Relaxed structures from a DFT study of H at the coincidence interface of Rh(111) with N-terminated WC-type TaN(0001)

They can include metastable forms and reference structures, such as a clean host or a free molecule. Learned potentials proposed many of the starting structures, and made any amorphous part.

A slab (HN52Rh95Ta39), relaxed in r2SCAN with the first 42 atoms held:
187
Lattice="10.7495 0 0 -5.3747 9.3093 0 0 0 33.78" pbc="T T F"
Ta 4.554 0.231 13.391
Ta 7.436 0.96 13.391
Ta -0.397 1.681 13.361
Ta 2.486 2.393 13.37
Ta 5.363 3.092 13.391
Ta 8.27 3.801 13.37
Ta 0.41 4.53 13.402
Ta 3.281 5.257 13.361
Ta 6.184 5.95 13.358
Ta -1.655 6.654 13.361
Ta 1.222 7.397 13.37
Ta 4.126 8.129 13.358
Ta -3.707 8.822 13.358
N 9.144 0.483 14.499
N 1.273 1.152 14.492
N 4.922 4.809 14.499
N -2.947 5.472 14.492
N 2.904 6.967 14.492
N 5.784 7.633 14.461
N -2.088 8.299 14.499
N 4.104 1.91 14.599
N 7.043 2.641 14.599
N -0.821 3.291 14.59
N 2.099 4.084 14.59
N -0.048 6.216 14.59
N 0.832 9.04 14.599
Rh 7.085 0.591 16.331
Rh 4.41 0.719 16.331
Rh 3.083 2.949 16.259
Rh 5.859 2.972 16.331
Rh 8.452 3.007 16.259
Rh 0.443 7.636 16.259
Rh 9.723 0.604 16.385
Rh 1.655 0.696 16.383
Rh 0.285 2.982 16.377
Rh 1.813 5.197 16.377
Rh 4.528 5.25 16.385
Rh -0.869 5.412 16.377
Rh 7.215 5.369 16.383
Rh 3.107 7.526 16.383
Rh 5.784 7.633 16.429
Rh -2.273 7.738 16.385
N 9.09 0.481 6.506
N 1.235 1.196 6.505
N 4.129 1.912 6.512
N 7.023 2.629 6.512
N -0.832 3.346 6.51
N 2.061 4.061 6.51
N 4.956 4.776 6.506
N -2.9 5.493 6.505
N -0.004 6.209 6.51
N 2.889 6.926 6.505
N 5.783 7.641 6.499
N -2.072 8.358 6.506
N 0.822 9.074 6.512
Ta 4.545 0.235 7.522
Ta 7.437 0.954 7.522
Ta -0.419 1.671 7.516
Ta 2.474 2.383 7.52
Ta 5.368 3.099 7.522
Ta 8.264 3.819 7.52
Ta 0.408 4.532 7.526
Ta 3.301 5.247 7.517
Ta 6.196 5.965 7.511
Ta -1.657 6.68 7.517
Ta 1.237 7.396 7.52
Ta 4.13 8.114 7.511
Ta -3.725 8.829 7.511
N 9.09 0.477 9.094
N 1.241 1.191 9.093
N 4.134 1.904 9.101
N 7.023 2.618 9.101
N -0.828 3.338 9.1
N 2.061 4.053 9.1
N 4.954 4.764 9.094
N -2.897 5.48 9.093
N -0.003 6.197 9.1
N 2.886 6.918 9.093
N 5.785 7.633 9.087
N -2.065 8.348 9.094
N 0.822 9.067 9.101
Ta 4.545 0.234 10.485
Ta 7.437 0.951 10.485
Ta -0.413 1.668 10.476
Ta 2.48 2.384 10.48
Ta 5.371 3.097 10.485
Ta 8.266 3.811 10.48
Ta 0.41 4.53 10.49
Ta 3.3 5.249 10.476
Ta 6.196 5.959 10.468
Ta -1.657 6.674 10.476
Ta 1.233 7.396 10.48
Ta 4.129 8.114 10.468
Ta -3.721 8.827 10.468
N 9.09 0.48 11.883
N 1.254 1.194 11.875
N 4.136 1.909 11.909
N 7.026 2.614 11.909
N -0.822 3.335 11.899
N 2.061 4.061 11.899
N 4.952 4.764 11.883
N -2.901 5.467 11.876
N -0.01 6.194 11.899
N 2.876 6.93 11.875
N 5.784 7.633 11.864
N -2.064 8.347 11.883
N 0.817 9.068 11.909
Rh 1.728 2.211 18.542
Rh 4.437 2.218 18.526
Rh 7.14 2.2 18.541
Rh -2.257 4.55 18.543
Rh 1.76 6.832 18.541
Rh 0.4 9.176 18.527
Rh -0.959 2.198 18.552
Rh 0.411 4.531 18.562
Rh 3.115 4.513 18.551
Rh 5.815 4.529 18.558
Rh 4.453 6.843 18.57
Rh -3.614 6.877 18.571
Rh -0.927 6.883 18.551
Rh -4.983 9.183 18.57
Rh -2.291 9.214 18.557
Rh 3.08 9.159 18.557
Rh 0.408 1.43 20.741
Rh 3.098 1.426 20.739
Rh 5.781 1.425 20.735
Rh 8.469 1.433 20.736
Rh 1.751 3.749 20.733
Rh 4.439 3.747 20.73
Rh -0.937 3.76 20.732
Rh 7.126 3.755 20.742
Rh -2.271 6.089 20.741
Rh 0.417 6.084 20.732
Rh 3.098 6.077 20.74
Rh -0.927 8.412 20.733
Rh 1.754 8.413 20.736
Rh 5.787 6.081 20.753
Rh -3.617 8.415 20.76
Rh 4.439 8.41 20.753
Rh 7.128 0.647 22.948
Rh 4.445 0.656 22.929
Rh 9.814 0.656 22.931
Rh 0.414 2.978 22.948
Rh 3.098 2.98 22.941
Rh 5.785 2.982 22.948
Rh 8.479 2.98 22.95
Rh -0.933 5.308 22.947
Rh 1.753 5.307 22.945
Rh 4.444 5.311 22.941
Rh 7.134 5.301 22.932
Rh 0.405 7.634 22.941
Rh 3.1 7.633 22.942
Rh 1.754 0.651 22.955
Rh -2.28 7.636 22.953
Rh 5.79 7.637 22.956
Rh -0.933 2.198 25.114
Rh 1.756 2.205 25.131
Rh 4.441 2.2 25.112
Rh 7.128 2.202 25.117
Rh -2.282 4.534 25.114
Rh 0.411 4.533 25.12
Rh 3.098 4.532 25.117
Rh 5.789 4.534 25.111
Rh -0.936 6.861 25.13
Rh 1.752 6.86 25.118
Rh 4.442 6.86 25.129
Rh 0.402 9.188 25.113
Rh 3.101 9.189 25.112
Rh -3.62 6.858 25.176
Rh -4.963 9.188 25.177
Rh -2.275 9.188 25.178
H -3.624 8.41 26.142
Rh 5.785 1.426 27.269
Rh 8.478 1.429 27.268
Rh 0.391 1.478 27.266
Rh 3.123 1.481 27.267
Rh -0.932 3.756 27.278
Rh 1.755 3.762 27.282
Rh 4.445 3.756 27.276
Rh 7.132 3.759 27.269
Rh -2.243 6.039 27.267
Rh 5.757 6.04 27.265
Rh 0.419 6.08 27.282
Rh 3.098 6.082 27.28
Rh -0.876 8.404 27.265
Rh 1.758 8.41 27.277
Rh 4.391 8.406 27.265
